Relaxed structures from a DFT study of SiH2OC(CH3)(CHC(CH3)(O)) adsorbed on Pt(111)

They can include metastable forms and reference structures, such as a clean host or a free molecule. Learned potentials proposed many of the starting structures, and made any amorphous part.

A slab (C5H9O2Pt76Si), relaxed in rev-vdW-DF2 with the first 38 atoms held:
93
Lattice="12.1874 0 0 -6.0937 10.5546 0 0 0 25" pbc="T T F"
Pt 0 0 6
Pt 4.811 0.555 6
Pt 9.622 1.111 6
Pt 2.245 1.667 6
Pt 7.056 2.222 6
Pt -0.321 2.777 6
Pt 4.49 3.333 6
Pt 9.301 3.889 6
Pt 1.924 4.444 6
Pt 6.735 5 6
Pt -0.641 5.555 6
Pt 4.169 6.111 6
Pt -3.207 6.666 6
Pt 1.604 7.222 6
Pt 6.414 7.777 6
Pt -0.962 8.333 6
Pt 3.849 8.888 6
Pt -3.528 9.444 6
Pt 1.283 9.999 6
Pt 3.207 0.37 8.283
Pt 8.018 0.926 8.283
Pt 0.641 1.481 8.283
Pt 5.452 2.037 8.283
Pt 10.263 2.592 8.283
Pt 2.886 3.148 8.283
Pt 7.697 3.703 8.283
Pt 0.321 4.259 8.283
Pt 5.132 4.814 8.283
Pt -2.245 5.37 8.283
Pt 2.566 5.925 8.283
Pt 7.377 6.481 8.283
Pt 0 7.036 8.283
Pt 4.811 7.592 8.283
Pt -2.566 8.147 8.283
Pt 2.245 8.703 8.283
Pt -5.132 9.258 8.283
Pt -0.321 9.814 8.283
Pt 4.49 10.369 8.283
Pt 6.409 0.727 10.525
Pt 3.843 1.842 10.521
Pt 8.669 2.401 10.531
Pt 1.297 2.968 10.541
Pt 6.101 3.52 10.539
Pt -1.274 4.07 10.531
Pt 0.972 5.74 10.54
Pt -1.609 6.843 10.53
Pt 0.648 8.505 10.535
Pt -1.94 9.614 10.533
Pt 2.89 10.176 10.527
Pt 1.587 0.181 10.566
Pt 11.236 1.286 10.55
Pt 3.55 4.663 10.579
Pt 8.321 5.183 10.574
Pt 5.784 6.301 10.583
Pt 3.232 7.392 10.572
Pt -4.198 7.957 10.588
Pt 5.468 9.071 10.574
Pt 4.817 0.548 12.827
Pt 9.625 1.129 12.829
Pt 2.255 1.67 12.838
Pt 7.069 2.19 12.799
Pt -0.308 2.799 12.833
Pt 4.469 3.296 12.783
Pt 9.346 3.883 12.827
Pt 1.93 4.451 12.839
Pt -0.614 5.565 12.835
Pt -3.157 6.684 12.835
Pt 1.606 7.231 12.84
Pt -0.951 8.338 12.829
Pt 3.819 8.927 12.801
Pt -3.511 9.45 12.841
Pt 1.277 10 12.828
Pt 0.008 0.036 12.946
Pt 6.804 4.972 12.886
Pt 4.202 6.125 12.987
Pt 6.42 7.779 12.999
O 6.341 4.602 14.998
C 4.832 6.469 14.998
C 5.873 7.585 15.041
Si 5.766 10.322 15.204
C 5.273 5.128 15.412
H 7.692 6.47 15.55
H 3.919 6.794 15.516
O 5.212 8.742 15.477
H 10.777 0.587 15.817
H -4.391 8.228 15.796
C 7.134 7.356 15.87
H -5.147 10.535 15.963
H 3.392 4.402 16.116
C 4.451 4.377 16.415
H 4.796 3.34 16.499
H 6.838 7.239 16.929
H 4.525 4.877 17.395

A slab (C5H9O2Pt76Si), relaxed in rev-vdW-DF2 with the first 38 atoms held:
93
Lattice="12.1874 0 0 -6.0937 10.5546 0 0 0 25" pbc="T T F"
Pt 0 0 6
Pt 4.811 0.555 6
Pt 9.622 1.111 6
Pt 2.245 1.667 6
Pt 7.056 2.222 6
Pt -0.321 2.777 6
Pt 4.49 3.333 6
Pt 9.301 3.889 6
Pt 1.924 4.444 6
Pt 6.735 5 6
Pt -0.641 5.555 6
Pt 4.169 6.111 6
Pt -3.207 6.666 6
Pt 1.604 7.222 6
Pt 6.414 7.777 6
Pt -0.962 8.333 6
Pt 3.849 8.888 6
Pt -3.528 9.444 6
Pt 1.283 9.999 6
Pt 3.207 0.37 8.283
Pt 8.018 0.926 8.283
Pt 0.641 1.481 8.283
Pt 5.452 2.037 8.283
Pt 10.263 2.592 8.283
Pt 2.886 3.148 8.283
Pt 7.697 3.703 8.283
Pt 0.321 4.259 8.283
Pt 5.132 4.814 8.283
Pt -2.245 5.37 8.283
Pt 2.566 5.925 8.283
Pt 7.377 6.481 8.283
Pt 0 7.036 8.283
Pt 4.811 7.592 8.283
Pt -2.566 8.147 8.283
Pt 2.245 8.703 8.283
Pt -5.132 9.258 8.283
Pt -0.321 9.814 8.283
Pt 4.49 10.369 8.283
Pt 8.667 2.405 10.533
Pt 6.102 3.523 10.529
Pt 3.531 4.633 10.528
Pt 8.355 5.186 10.532
Pt 0.968 5.733 10.531
Pt 5.791 6.306 10.537
Pt -1.595 6.835 10.528
Pt 3.215 7.41 10.534
Pt 0.65 8.522 10.527
Pt 5.467 9.081 10.527
Pt -1.928 9.624 10.548
Pt 2.896 10.195 10.527
Pt 1.627 0.194 10.585
Pt 6.379 0.746 10.584
Pt 11.244 1.317 10.557
Pt 3.835 1.847 10.603
Pt 1.302 2.934 10.613
Pt -1.254 4.057 10.557
Pt -4.146 7.991 10.57
Pt 9.623 1.118 12.835
Pt 7.099 2.258 12.834
Pt 4.534 3.381 12.801
Pt 9.309 3.913 12.835
Pt 1.95 4.498 12.82
Pt 6.764 5.028 12.831
Pt -0.625 5.571 12.837
Pt 4.2 6.133 12.832
Pt -3.187 6.677 12.832
Pt 1.635 7.233 12.83
Pt 6.437 7.79 12.839
Pt -0.917 8.3 12.793
Pt 3.864 8.892 12.826
Pt 1.335 9.995 12.822
Pt 6.065 10.537 12.795
Pt 4.894 0.544 12.892
Pt 2.232 1.712 13.02
Pt -0.343 2.805 12.979
Pt -3.493 9.445 12.96
O 4.437 0.011 14.858
C 2.138 0.778 14.984
C -2.943 10.226 14.97
H 1.121 0.41 15.177
Si -0.312 2.825 15.264
C 2.364 2.123 15.432
H 4.525 2.114 15.571
H 3.745 3.743 15.605
H -2.534 8.252 15.739
O 1.327 2.877 15.804
H -0.907 1.599 15.886
C 3.661 2.689 15.911
H -0.854 4.037 15.937
H -4.24 8.766 15.934
C -3.195 9.101 15.958
H 3.628 2.675 17.016
H -2.963 9.473 16.973

A slab (C5H9O2Pt76Si), relaxed in rev-vdW-DF2 with the first 38 atoms held:
93
Lattice="12.1874 0 0 -6.0937 10.5546 0 0 0 25" pbc="T T F"
Pt 0 0 6
Pt 4.811 0.555 6
Pt 9.622 1.111 6
Pt 2.245 1.667 6
Pt 7.056 2.222 6
Pt -0.321 2.777 6
Pt 4.49 3.333 6
Pt 9.301 3.889 6
Pt 1.924 4.444 6
Pt 6.735 5 6
Pt -0.641 5.555 6
Pt 4.169 6.111 6
Pt -3.207 6.666 6
Pt 1.604 7.222 6
Pt 6.414 7.777 6
Pt -0.962 8.333 6
Pt 3.849 8.888 6
Pt -3.528 9.444 6
Pt 1.283 9.999 6
Pt 3.207 0.37 8.283
Pt 8.018 0.926 8.283
Pt 0.641 1.481 8.283
Pt 5.452 2.037 8.283
Pt 10.263 2.592 8.283
Pt 2.886 3.148 8.283
Pt 7.697 3.703 8.283
Pt 0.321 4.259 8.283
Pt 5.132 4.814 8.283
Pt -2.245 5.37 8.283
Pt 2.566 5.925 8.283
Pt 7.377 6.481 8.283
Pt 0 7.036 8.283
Pt 4.811 7.592 8.283
Pt -2.566 8.147 8.283
Pt 2.245 8.703 8.283
Pt -5.132 9.258 8.283
Pt -0.321 9.814 8.283
Pt 4.49 10.369 8.283
Pt 1.624 0.173 10.533
Pt 11.233 1.296 10.527
Pt 3.867 1.82 10.54
Pt 8.669 2.402 10.538
Pt 6.098 3.502 10.534
Pt 8.351 5.177 10.534
Pt 5.784 6.281 10.531
Pt 3.225 7.404 10.517
Pt -4.156 7.957 10.532
Pt 5.463 9.071 10.532
Pt 6.428 0.72 10.569
Pt 1.303 2.965 10.567
Pt -1.264 4.097 10.57
Pt 3.51 4.613 10.58
Pt 0.966 5.742 10.55
Pt -1.583 6.855 10.556
Pt 0.637 8.529 10.57
Pt -1.89 9.585 10.607
Pt 2.88 10.179 10.559
Pt 9.65 1.111 12.833
Pt 2.271 1.643 12.83
Pt 7.07 2.217 12.841
Pt -0.316 2.749 12.818
Pt 4.522 3.312 12.832
Pt 9.297 3.868 12.832
Pt 6.748 4.99 12.83
Pt 4.222 6.116 12.823
Pt -3.221 6.659 12.812
Pt 1.687 7.254 12.758
Pt 6.443 7.774 12.827
Pt 3.903 8.895 12.829
Pt -3.509 9.434 12.841
Pt -6.07 10.552 12.83
Pt 4.826 0.54 12.856
Pt 1.935 4.462 12.906
Pt -0.653 5.543 12.906
Pt 1.313 10.011 12.961
Pt -0.936 8.255 13.071
C -0.51 6.01 14.917
O 1.604 4.768 15.071
C -0.6 7.539 15.06
Si 1.182 9.624 15.221
H -1.419 5.562 15.357
O 0.628 8.043 15.522
C 0.671 5.379 15.617
H -2.711 7.578 15.571
H 6.341 0.024 15.899
C -1.765 8.023 15.914
H -1.863 9.116 15.877
H 2.491 9.614 15.934
H -1.585 7.723 16.963
C 0.67 5.432 17.117
H -0.199 4.868 17.495
H 1.593 4.996 17.515
H 0.563 6.473 17.453

A slab (C5H9O2Pt76Si), relaxed in rev-vdW-DF2 with the first 38 atoms held:
93
Lattice="12.1874 0 0 -6.0937 10.5546 0 0 0 25" pbc="T T F"
Pt 0 0 6
Pt 4.811 0.555 6
Pt 9.622 1.111 6
Pt 2.245 1.667 6
Pt 7.056 2.222 6
Pt -0.321 2.777 6
Pt 4.49 3.333 6
Pt 9.301 3.889 6
Pt 1.924 4.444 6
Pt 6.735 5 6
Pt -0.641 5.555 6
Pt 4.169 6.111 6
Pt -3.207 6.666 6
Pt 1.604 7.222 6
Pt 6.414 7.777 6
Pt -0.962 8.333 6
Pt 3.849 8.888 6
Pt -3.528 9.444 6
Pt 1.283 9.999 6
Pt 3.207 0.37 8.283
Pt 8.018 0.926 8.283
Pt 0.641 1.481 8.283
Pt 5.452 2.037 8.283
Pt 10.263 2.592 8.283
Pt 2.886 3.148 8.283
Pt 7.697 3.703 8.283
Pt 0.321 4.259 8.283
Pt 5.132 4.814 8.283
Pt -2.245 5.37 8.283
Pt 2.566 5.925 8.283
Pt 7.377 6.481 8.283
Pt 0 7.036 8.283
Pt 4.811 7.592 8.283
Pt -2.566 8.147 8.283
Pt 2.245 8.703 8.283
Pt -5.132 9.258 8.283
Pt -0.321 9.814 8.283
Pt 4.49 10.369 8.283
Pt 6.422 0.724 10.527
Pt 3.854 1.844 10.532
Pt 8.658 2.39 10.524
Pt 1.292 2.953 10.534
Pt 6.091 3.516 10.534
Pt -1.279 4.053 10.534
Pt 3.546 4.647 10.544
Pt 8.333 5.17 10.534
Pt 0.979 5.729 10.534
Pt -1.598 6.833 10.53
Pt -4.183 7.948 10.547
Pt 0.654 8.495 10.533
Pt -1.916 9.614 10.524
Pt 1.592 0.168 10.551
Pt 11.237 1.27 10.553
Pt 5.78 6.327 10.628
Pt 3.243 7.423 10.64
Pt 5.438 9.071 10.586
Pt 2.902 10.15 10.568
Pt 4.823 0.535 12.831
Pt 9.606 1.136 12.791
Pt 2.267 1.645 12.827
Pt 7.052 2.196 12.831
Pt -0.312 2.755 12.831
Pt 4.496 3.284 12.838
Pt 9.314 3.869 12.83
Pt 1.92 4.399 12.829
Pt 6.763 4.934 12.838
Pt -0.635 5.519 12.827
Pt -3.173 6.625 12.813
Pt 1.575 7.176 12.829
Pt -0.948 8.302 12.829
Pt -3.466 9.423 12.796
Pt 1.263 9.99 12.815
Pt 6.431 7.708 12.91
Pt -6.05 10.537 12.917
Pt 4.165 6.013 12.97
Pt 3.8 8.851 13.071
O 6.651 8.495 14.829
C 4.534 9.677 14.968
C 6.028 9.669 14.951
H 10.189 0.112 15.139
Si 4.086 5.861 15.253
C 3.711 8.58 15.392
H 1.89 9.754 15.531
H 1.677 0.149 15.685
H 1.659 7.988 15.695
H 2.78 5.354 15.783
O 4.289 7.45 15.826
C 0.608 0.063 15.923
H 0.147 1.06 15.898
H 5.208 5.15 15.925
C 2.329 8.829 15.931
H -5.587 10.201 16.941
H 2.407 8.903 17.03

A slab (C5H9O2Pt76Si), relaxed in rev-vdW-DF2 with the first 38 atoms held:
93
Lattice="12.1874 0 0 -6.0937 10.5546 0 0 0 25" pbc="T T F"
Pt 0 0 6
Pt 4.811 0.555 6
Pt 9.622 1.111 6
Pt 2.245 1.667 6
Pt 7.056 2.222 6
Pt -0.321 2.777 6
Pt 4.49 3.333 6
Pt 9.301 3.889 6
Pt 1.924 4.444 6
Pt 6.735 5 6
Pt -0.641 5.555 6
Pt 4.169 6.111 6
Pt -3.207 6.666 6
Pt 1.604 7.222 6
Pt 6.414 7.777 6
Pt -0.962 8.333 6
Pt 3.849 8.888 6
Pt -3.528 9.444 6
Pt 1.283 9.999 6
Pt 3.207 0.37 8.283
Pt 8.018 0.926 8.283
Pt 0.641 1.481 8.283
Pt 5.452 2.037 8.283
Pt 10.263 2.592 8.283
Pt 2.886 3.148 8.283
Pt 7.697 3.703 8.283
Pt 0.321 4.259 8.283
Pt 5.132 4.814 8.283
Pt -2.245 5.37 8.283
Pt 2.566 5.925 8.283
Pt 7.377 6.481 8.283
Pt 0 7.036 8.283
Pt 4.811 7.592 8.283
Pt -2.566 8.147 8.283
Pt 2.245 8.703 8.283
Pt -5.132 9.258 8.283
Pt -0.321 9.814 8.283
Pt 4.49 10.369 8.283
Pt 11.221 1.275 10.528
Pt 3.859 1.845 10.536
Pt 1.272 2.958 10.512
Pt -1.298 4.058 10.521
Pt 3.534 4.627 10.518
Pt 8.336 5.175 10.537
Pt 0.964 5.746 10.524
Pt -1.595 6.862 10.542
Pt 3.22 7.405 10.527
Pt 5.461 9.057 10.538
Pt 2.875 10.174 10.546
Pt 1.623 0.156 10.568
Pt 6.404 0.752 10.632
Pt 8.63 2.385 10.58
Pt 6.117 3.498 10.584
Pt 5.805 6.275 10.556
Pt -4.142 7.993 10.587
Pt 0.631 8.538 10.578
Pt -1.906 9.638 10.585
Pt 9.657 1.097 12.829
Pt 2.184 1.712 12.774
Pt -0.33 2.766 12.826
Pt 4.449 3.38 12.794
Pt 9.341 3.88 12.823
Pt 1.919 4.453 12.819
Pt -0.619 5.514 12.799
Pt 4.173 6.121 12.825
Pt -3.219 6.628 12.799
Pt 1.644 7.193 12.82
Pt 6.429 7.778 12.841
Pt 3.891 8.873 12.836
Pt -6.084 10.545 12.838
Pt 4.711 0.61 12.949
Pt 6.724 5.017 12.918
Pt -0.895 8.292 12.879
Pt 1.339 9.944 12.925
Pt -3.487 9.431 13.025
Pt 7.037 2.203 13.1
H 7.036 3.699 14.041
Si 6.958 0.597 14.815
C 4.284 0.444 14.99
O -1.185 8.008 14.996
C -2.779 9.802 15.01
H 2.643 1.864 15.254
H 4.272 2.565 15.478
C -2.179 8.557 15.525
O 5.537 0.226 15.632
C 3.657 1.668 15.641
H -3.696 10.065 15.557
H 7.914 0.673 15.957
H -3.814 7.731 16.597
H 3.593 1.48 16.729
C -2.746 7.946 16.766
H -2.215 7.023 17.023
H -2.688 8.666 17.598
